Relaxed structures from a DFT study of the reaction NH3(g) + CH3* → NH2* + CH4(g) (exchange with a surface group; the molecule's H atom bonds to the surface group's C atom, and the rest of the molecule stays on the surface) at a surface Ga atom on otherwise H-covered GaN(0001), with one Al atom in the nearest like top site that isn't bonded to the site

They can include metastable forms and reference structures, such as a clean host or a free molecule. Learned potentials proposed many of the starting structures, and made any amorphous part.

A slab (AlB3CF9Ga47H23N49), relaxed in r2SCAN+rVV10 with the first 45 atoms held:
133
Lattice="11.0051 0 0 -5.5026 9.5307 0 0 0 27.5" pbc="T T F"
F 3.091 1.156 6
F 8.459 2.099 6
F -0.544 3.099 6
F -2.412 4.332 6
F 2.956 5.276 6
F 4.958 6.276 6
F 3.091 7.509 6
F -2.546 8.453 6
F -0.544 9.453 6
B 3.668 0 6.457
B -1.834 3.177 6.457
B 3.668 6.354 6.457
H 9.171 0 6.987
H 0.917 1.588 6.987
H 6.42 1.588 6.987
H 3.668 3.177 6.987
H 0.917 4.765 6.987
H 6.42 4.765 6.987
H -1.834 6.354 6.987
H -4.585 7.942 6.987
H 0.917 7.942 6.987
N 3.668 0 7.997
N 9.171 0 7.997
N 0.917 1.588 7.997
N 6.42 1.588 7.997
N -1.834 3.177 7.997
N 3.668 3.177 7.997
N 0.917 4.765 7.997
N 6.42 4.765 7.997
N -1.834 6.354 7.997
N 3.668 6.354 7.997
N -4.585 7.942 7.997
N 0.917 7.942 7.997
Ga 1.834 0 8.635
Ga 7.337 0 8.635
Ga -0.917 1.588 8.635
Ga 4.586 1.588 8.635
Ga 1.834 3.177 8.635
Ga 7.337 3.177 8.635
Ga -0.917 4.765 8.635
Ga 4.585 4.765 8.635
Ga -3.668 6.354 8.635
Ga 1.834 6.354 8.635
Ga -0.917 7.942 8.635
Ga 4.585 7.942 8.635
N 1.829 0 10.576
N 7.336 0 10.566
N -0.914 1.585 10.581
N 4.587 1.594 10.575
N 1.835 3.176 10.567
N 7.332 3.175 10.581
N -0.915 4.769 10.581
N 4.587 4.761 10.581
N -3.668 6.355 10.566
N 1.829 6.353 10.581
N -0.914 7.939 10.576
N 4.588 7.946 10.58
Ga 3.669 0.001 11.22
Ga 9.169 0 11.223
Ga 0.921 1.587 11.23
Ga 6.415 1.586 11.227
Ga -1.835 3.177 11.224
Ga 3.668 3.174 11.229
Ga 0.918 4.763 11.226
Ga 6.421 4.767 11.223
Ga -1.834 6.357 11.227
Ga 3.668 6.354 11.223
Ga -4.583 7.944 11.227
Ga 0.915 7.943 11.227
N 3.67 0.003 13.167
N 9.165 0 13.161
N 0.926 1.59 13.166
N 6.414 1.58 13.163
N 3.662 3.172 13.165
N 9.17 3.176 13.194
N 0.919 4.759 13.165
N 6.425 4.77 13.16
N -1.838 6.36 13.162
N 3.668 6.355 13.19
N -4.578 7.941 13.163
N 0.916 7.948 13.163
Ga 1.834 -0.001 13.824
Ga -0.898 1.562 13.799
Ga 4.581 1.593 13.83
Ga 7.304 3.173 13.796
Ga 4.599 4.738 13.798
Ga -0.906 4.794 13.8
Ga -3.667 6.356 13.843
Ga 1.803 6.356 13.8
Ga -0.915 7.942 13.821
Ga 4.604 7.968 13.799
Ga 1.833 9.528 13.843
Ga 1.836 3.175 13.854
N 1.831 -0.001 15.756
N 7.321 0.029 15.761
N 4.62 1.603 15.772
N 10.098 1.566 15.764
N 7.296 3.143 15.771
N 1.838 3.176 15.77
N 4.604 4.75 15.756
N -0.914 4.782 15.766
N 7.336 6.349 15.757
N 1.81 6.355 15.766
N -0.909 7.933 15.751
N 4.594 7.969 15.763
Ga 9.161 3.172 16.031
Ga 3.671 6.354 16.029
Ga 3.678 0.005 16.288
Al 6.415 1.566 16.409
Ga 9.135 0.003 16.514
Ga 0.934 1.593 16.485
Ga 3.66 3.176 16.524
Ga 0.926 4.741 16.513
Ga 6.434 4.784 16.507
Ga -1.851 6.368 16.483
Ga -4.567 7.934 16.49
Ga 0.916 7.969 16.491
H 0.93 1.542 18.047
H 6.379 1.511 18.015
H -1.836 6.406 18.046
H -4.556 7.949 18.049
H 0.893 7.951 18.048
H 0.884 4.771 18.063
H 6.438 4.764 18.057
H 3.676 9.523 18.064
N -1.798 9.507 18.325
C 3.674 3.312 18.493
H 2.884 0.439 18.713
H 4.544 0.451 18.659
H -1.781 8.544 18.66
H 3.689 4.367 18.78
H 2.781 2.872 18.94
H 4.57 2.86 18.921

A slab (AlB3F9Ga47H19N49), relaxed in r2SCAN+rVV10 with the first 45 atoms held:
128
Lattice="11.0051 0 0 -5.5026 9.5307 0 0 0 27.5" pbc="T T F"
F 3.091 1.156 6
F 8.459 2.099 6
F -0.544 3.099 6
F -2.412 4.332 6
F 2.956 5.276 6
F 4.958 6.276 6
F 3.091 7.509 6
F -2.546 8.453 6
F -0.544 9.453 6
B 3.668 0 6.457
B -1.834 3.177 6.457
B 3.668 6.354 6.457
H 9.171 0 6.987
H 0.917 1.588 6.987
H 6.42 1.588 6.987
H 3.668 3.177 6.987
H 0.917 4.765 6.987
H 6.42 4.765 6.987
H -1.834 6.354 6.987
H -4.585 7.942 6.987
H 0.917 7.942 6.987
N 3.668 0 7.997
N 9.171 0 7.997
N 0.917 1.588 7.997
N 6.42 1.588 7.997
N -1.834 3.177 7.997
N 3.668 3.177 7.997
N 0.917 4.765 7.997
N 6.42 4.765 7.997
N -1.834 6.354 7.997
N 3.668 6.354 7.997
N -4.585 7.942 7.997
N 0.917 7.942 7.997
Ga 1.834 0 8.635
Ga 7.337 0 8.635
Ga -0.917 1.588 8.635
Ga 4.586 1.588 8.635
Ga 1.834 3.177 8.635
Ga 7.337 3.177 8.635
Ga -0.917 4.765 8.635
Ga 4.585 4.765 8.635
Ga -3.668 6.354 8.635
Ga 1.834 6.354 8.635
Ga -0.917 7.942 8.635
Ga 4.585 7.942 8.635
N 4.588 1.593 10.576
N 10.088 1.585 10.581
N 1.83 3.177 10.565
N 7.336 3.189 10.575
N -0.915 4.778 10.584
N 4.588 4.765 10.58
N -3.665 6.355 10.574
N 1.831 6.356 10.588
N -0.915 7.934 10.573
N 4.59 7.939 10.584
N -3.679 9.528 10.572
N 1.836 9.519 10.56
Ga 0.919 1.584 11.225
Ga 6.435 1.586 11.195
Ga -1.83 3.184 11.219
Ga 3.665 3.182 11.216
Ga 0.917 4.766 11.229
Ga 6.416 4.772 11.233
Ga -1.833 6.363 11.249
Ga 3.668 6.351 11.237
Ga -4.582 7.942 11.239
Ga 0.906 7.941 11.24
Ga -1.84 9.52 11.207
Ga 3.669 9.524 11.22
N 6.459 1.579 13.111
N -1.845 9.522 13.145
N 0.92 1.586 13.16
N -1.828 3.191 13.184
N 3.655 3.176 13.151
N 0.92 4.762 13.169
N 6.407 4.774 13.18
N 3.668 6.342 13.216
N -1.837 6.375 13.194
N -4.576 7.94 13.176
N 0.894 7.948 13.182
N 3.668 9.516 13.154
Ga 4.616 1.576 13.706
Ga 1.835 0.003 13.838
Ga 10.096 1.561 13.781
Ga 1.825 3.169 13.836
Ga 7.314 3.178 13.779
Ga 4.586 4.72 13.834
Ga -0.902 4.806 13.815
Ga 1.797 6.361 13.815
Ga 4.608 7.959 13.816
Ga 1.84 9.521 13.832
Ga -3.67 6.357 13.872
Ga -0.934 7.969 13.887
N 4.722 1.593 15.582
N 7.336 0.018 15.747
N 10.067 1.565 15.73
N 7.317 3.164 15.745
N 1.82 0.02 15.773
N 1.823 3.156 15.766
N -0.898 4.801 15.784
N 7.324 6.341 15.787
N 1.795 6.366 15.775
N 4.596 7.943 15.777
N 4.555 4.686 15.863
N -0.953 8.011 15.852
Ga -1.833 3.189 16.025
Ga 3.652 6.34 16.067
Al 6.452 1.574 16.333
Ga 3.66 0.16 16.359
Ga 3.647 2.989 16.364
Ga 0.87 1.585 16.488
Ga 0.939 4.749 16.522
Ga 6.44 4.764 16.539
Ga -1.861 6.391 16.546
Ga -4.56 7.939 16.52
Ga 0.906 7.994 16.53
Ga 3.632 9.525 16.509
N 3.539 1.581 17.874
H 6.35 1.603 17.935
H 0.734 1.62 18.036
H 9.18 0.007 18.055
H 0.988 4.738 18.074
H 6.437 4.71 18.089
H -1.842 6.329 18.096
H -4.572 7.967 18.072
H 0.971 7.957 18.079
H 4.424 1.582 18.384
H 2.779 1.576 18.547
